Relaxed structures: I41/amd LuPO4(110) on C2/m Ga2O3(100)

2 cells of LuPO4(110) on 3 of Ga2O3(100), with [001] along [001]; the film is strained by −1.8% and −3.9% in the plane and +3.8% along its normal. The learned potential PET-MAD placed the film on the substrate, for up to three pairs of terminations. DFT then relaxed up to 6 Å on each side of the interface, with the rest of the substrate held and the rest of the film rigid, and the same atoms of each slab alone.

The interface (48 Ga, 16 Lu, 136 O and 16 P atoms), relaxed in r2SCAN+rVV10:
216
Lattice="0 5.807 0 -9.119 0 0 0 0 56" pbc="T T F"
O -7.601 1.219 6.547
O -4.562 1.219 6.547
O -1.522 1.219 6.547
O -7.599 4.522 6.566
O -4.56 4.522 6.566
O -1.52 4.522 6.566
Ga -6.081 5.777 6.824
Ga -3.042 5.777 6.824
Ga -0.002 5.777 6.824
Ga -7.6 2.866 7.425
Ga -4.56 2.866 7.425
Ga -1.52 2.866 7.425
O -6.08 2.854 8.487
O -3.04 2.854 8.487
O -0.001 2.854 8.487
O -6.079 5.8 8.715
O -3.04 5.8 8.715
O 0 5.8 8.715
Ga -7.599 5.769 9.73
Ga -4.559 5.769 9.73
Ga -1.52 5.769 9.73
Ga -6.081 2.958 10.436
Ga -3.042 2.958 10.436
Ga -0.002 2.958 10.436
O -7.6 1.573 10.64
O -4.561 1.573 10.64
O -1.521 1.573 10.64
O -7.601 4.153 10.571
O -4.561 4.153 10.571
O -1.522 4.153 10.571
O -6.079 0.141 12.547
O -3.04 0.141 12.547
O 0 0.141 12.547
O -6.079 2.749 12.459
O -3.04 2.749 12.459
O 0 2.749 12.459
Ga -7.599 1.353 12.627
Ga -4.559 1.353 12.627
Ga -1.52 1.353 12.627
Ga -6.079 4.341 13.435
Ga -3.04 4.341 13.435
Ga 0 4.341 13.435
O -7.599 4.299 14.474
O -4.559 4.299 14.474
O -1.52 4.299 14.474
O -7.599 1.485 14.557
O -4.559 1.485 14.557
O -1.52 1.485 14.557
Ga -6.079 1.442 15.596
Ga -3.04 1.442 15.596
Ga 0 1.442 15.596
Ga -7.599 4.431 16.404
Ga -4.559 4.431 16.404
Ga -1.52 4.431 16.404
O -6.079 5.643 16.484
O -3.04 5.643 16.484
O 0 5.643 16.484
O -6.079 3.035 16.572
O -3.04 3.035 16.572
O 0 3.035 16.572
O -7.599 4.206 18.401
O -4.559 4.206 18.401
O -1.52 4.206 18.401
O -7.599 1.599 18.489
O -4.559 1.599 18.489
O -1.52 1.599 18.489
Ga -6.079 2.811 18.569
Ga -3.04 2.811 18.569
Ga 0 2.811 18.569
Ga -7.599 5.799 19.376
Ga -4.559 5.799 19.376
Ga -1.52 5.799 19.376
O -6.079 5.756 20.415
O -3.04 5.756 20.415
O 0 5.756 20.415
O -6.079 2.943 20.499
O -3.04 2.943 20.499
O 0 2.943 20.499
Ga -7.599 2.9 21.538
Ga -4.559 2.9 21.538
Ga -1.52 2.9 21.538
Ga -6.079 0.081 22.345
Ga -3.04 0.081 22.345
Ga 0 0.081 22.345
O -7.599 1.293 22.425
O -4.559 1.293 22.425
O -1.52 1.293 22.425
O -7.599 4.492 22.513
O -4.559 4.492 22.513
O -1.52 4.492 22.513
O -6.08 5.67 24.334
O -3.033 5.652 24.33
O -0.005 5.667 24.343
O -9.11 3.086 24.431
O -6.084 3.087 24.39
O -3.041 3.068 24.404
Ga -7.591 4.291 24.518
Ga -4.558 4.273 24.525
Ga -1.527 4.268 24.517
Ga -6.107 1.483 25.249
Ga -3.013 1.448 25.252
Ga -9.118 1.467 25.28
O -4.561 1.43 26.217
O -7.603 1.402 26.3
O -1.514 1.467 26.301
O -7.563 4.395 26.464
O -4.56 4.377 26.48
O -1.554 4.373 26.463
Ga 0.001 4.367 27.447
Ga -3.054 4.348 27.551
Ga -6.065 4.392 27.553
Ga -4.559 1.463 28.084
O -6.047 2.643 28.144
O -3.074 0.281 28.163
Ga -1.479 1.386 28.231
Ga -7.639 1.53 28.228
O -9.047 0.154 28.387
O -0.07 2.762 28.365
O -6.078 0.149 28.635
O -3.042 2.78 28.622
O -1.568 1.101 30.264
O -7.554 1.83 30.261
O -5.908 3.866 30.388
O -3.213 4.866 30.399
P -2.332 0.056 31.116
P -6.787 2.872 31.111
Lu -2.377 2.992 31.116
Lu -6.739 5.743 31.108
O -7.74 3.819 31.891
O -1.374 4.917 31.891
O -3.154 1.021 32.005
O -5.961 1.907 31.996
O -8.258 0.5 32.699
O -0.856 2.43 32.698
O -3.701 3.417 32.782
O -5.416 5.319 32.777
P -9.118 1.465 33.536
Lu -4.561 1.465 33.624
Lu -9.117 4.369 33.558
P -4.56 4.369 33.618
O -0.852 0.514 34.396
O -8.267 2.416 34.398
O -5.408 3.413 34.46
O -3.716 5.324 34.463
O -5.99 0.968 35.216
O -3.133 1.963 35.219
O -1.436 3.866 35.197
O -7.686 4.872 35.201
P -6.839 0.014 36.058
Lu -2.28 0.013 36.06
Lu -6.839 2.917 36.06
P -2.28 2.917 36.058
O -7.659 0.969 36.924
O -1.455 1.964 36.92
O -3.099 3.872 36.924
O -6.014 4.867 36.92
O -3.736 0.511 37.659
O -5.38 2.42 37.656
O -8.296 3.414 37.659
O -0.82 5.324 37.656
P -4.56 1.466 38.521
Lu 0.001 1.466 38.518
Lu -4.559 4.369 38.518
P 0 4.369 38.521
O -5.404 0.518 39.373
O -3.72 2.414 39.377
O -0.844 3.421 39.373
O -8.28 5.318 39.377
O -1.441 0.963 40.125
O -7.683 1.969 40.13
O -6.001 3.867 40.125
O -3.123 4.872 40.13
Lu -6.839 0.013 40.984
P -2.28 0.014 40.982
P -6.839 2.917 40.982
Lu -2.28 2.917 40.984
O -3.099 0.969 41.848
O -6.014 1.964 41.844
O -7.659 3.872 41.848
O -1.455 4.867 41.844
O -8.296 0.511 42.583
O -0.82 2.42 42.58
O -3.736 3.414 42.583
O -5.38 5.324 42.58
Lu -4.559 1.466 43.442
P 0 1.466 43.445
P -4.56 4.369 43.445
Lu 0.001 4.369 43.442
O -0.855 0.526 44.296
O -8.266 2.405 44.298
O -5.415 3.429 44.296
O -3.707 5.309 44.298
O -5.996 0.967 45.087
O -3.125 1.964 45.086
O -1.436 3.87 45.087
O -7.684 4.867 45.086
P -6.84 0.014 45.928
P -2.281 2.917 45.928
Lu -2.28 0.014 45.978
Lu -6.839 2.917 45.978
O -7.716 0.95 46.765
O -1.406 1.981 46.768
O -3.157 3.854 46.765
O -5.966 4.885 46.768
O -3.637 0.571 47.666
O -5.489 2.358 47.674
O -8.197 3.475 47.666
O -0.93 5.262 47.674
Lu -0.002 1.465 48.357
Lu -4.561 4.368 48.357
P -4.559 1.465 48.575
P 0 4.368 48.575
O -5.284 0.387 49.378
O -3.825 2.543 49.369
O -0.724 3.291 49.378
O -8.385 5.446 49.369

The strained slab of I41/amd LuPO4(110) alone (16 Lu, 64 O and 16 P atoms), relaxed in r2SCAN+rVV10:
96
Lattice="0 5.807 0 -9.119 0 0 0 0 33.6" pbc="T T F"
O -1.555 1.099 7.256
O -7.566 1.839 7.256
O -6.114 4.003 7.256
O -3.007 4.742 7.256
P -2.281 0.017 8.052
P -6.84 2.921 8.052
Lu -6.84 0.017 8.26
Lu -2.281 2.921 8.26
O -3.205 0.92 8.952
O -5.917 2.018 8.952
O -7.764 3.824 8.952
O -1.357 4.921 8.952
O -8.249 0.524 9.817
O -0.872 2.414 9.816
O -3.69 3.427 9.817
O -5.431 5.318 9.816
Lu -4.561 1.469 10.618
Lu -0.001 4.373 10.618
P -0.001 1.469 10.656
P -4.561 4.373 10.656
O -0.843 0.507 11.496
O -8.28 2.431 11.497
O -5.402 3.411 11.496
O -3.72 5.335 11.497
O -5.995 0.969 12.252
O -3.129 1.969 12.255
O -1.436 3.873 12.252
O -7.688 4.873 12.255
P -6.84 0.017 13.108
Lu -2.281 0.017 13.11
Lu -6.84 2.921 13.11
P -2.281 2.921 13.108
O -7.66 0.972 13.973
O -1.456 1.967 13.97
O -3.1 3.876 13.973
O -6.015 4.871 13.97
O -3.737 0.515 14.709
O -5.381 2.424 14.706
O -8.297 3.418 14.709
O -0.821 5.328 14.706
P -4.561 1.469 15.571
Lu 0 1.469 15.568
Lu -4.56 4.373 15.568
P -0.001 4.373 15.571
O -5.405 0.522 16.423
O -3.721 2.418 16.427
O -0.845 3.425 16.423
O -8.281 5.321 16.427
O -1.443 0.967 17.175
O -7.684 1.973 17.18
O -6.002 3.871 17.175
O -3.124 4.876 17.18
Lu -6.84 0.017 18.034
P -2.281 0.017 18.032
P -6.84 2.921 18.032
Lu -2.281 2.921 18.034
O -3.1 0.972 18.897
O -6.015 1.967 18.894
O -7.66 3.876 18.897
O -1.456 4.871 18.894
O -8.297 0.515 19.633
O -0.821 2.424 19.63
O -3.737 3.418 19.633
O -5.381 5.328 19.63
Lu -4.56 1.469 20.492
P -0.001 1.469 20.494
P -4.561 4.373 20.494
Lu 0 4.373 20.492
O -0.857 0.53 21.346
O -8.267 2.409 21.348
O -5.416 3.433 21.346
O -3.708 5.313 21.348
O -5.997 0.97 22.136
O -3.126 1.967 22.136
O -1.437 3.874 22.136
O -7.685 4.871 22.136
P -6.841 0.017 22.978
Lu -2.281 0.018 23.028
Lu -6.84 2.921 23.028
P -2.282 2.921 22.978
O -7.718 0.954 23.814
O -1.407 1.985 23.818
O -3.158 3.857 23.814
O -5.967 4.888 23.818
O -3.639 0.575 24.716
O -5.491 2.362 24.724
O -8.198 3.478 24.716
O -0.931 5.266 24.724
Lu -0.003 1.468 25.407
Lu -4.562 4.372 25.407
P -4.56 1.469 25.625
P -0.001 4.372 25.625
O -5.285 0.391 26.428
O -3.827 2.547 26.419
O -0.725 3.294 26.428
O -8.386 5.45 26.419
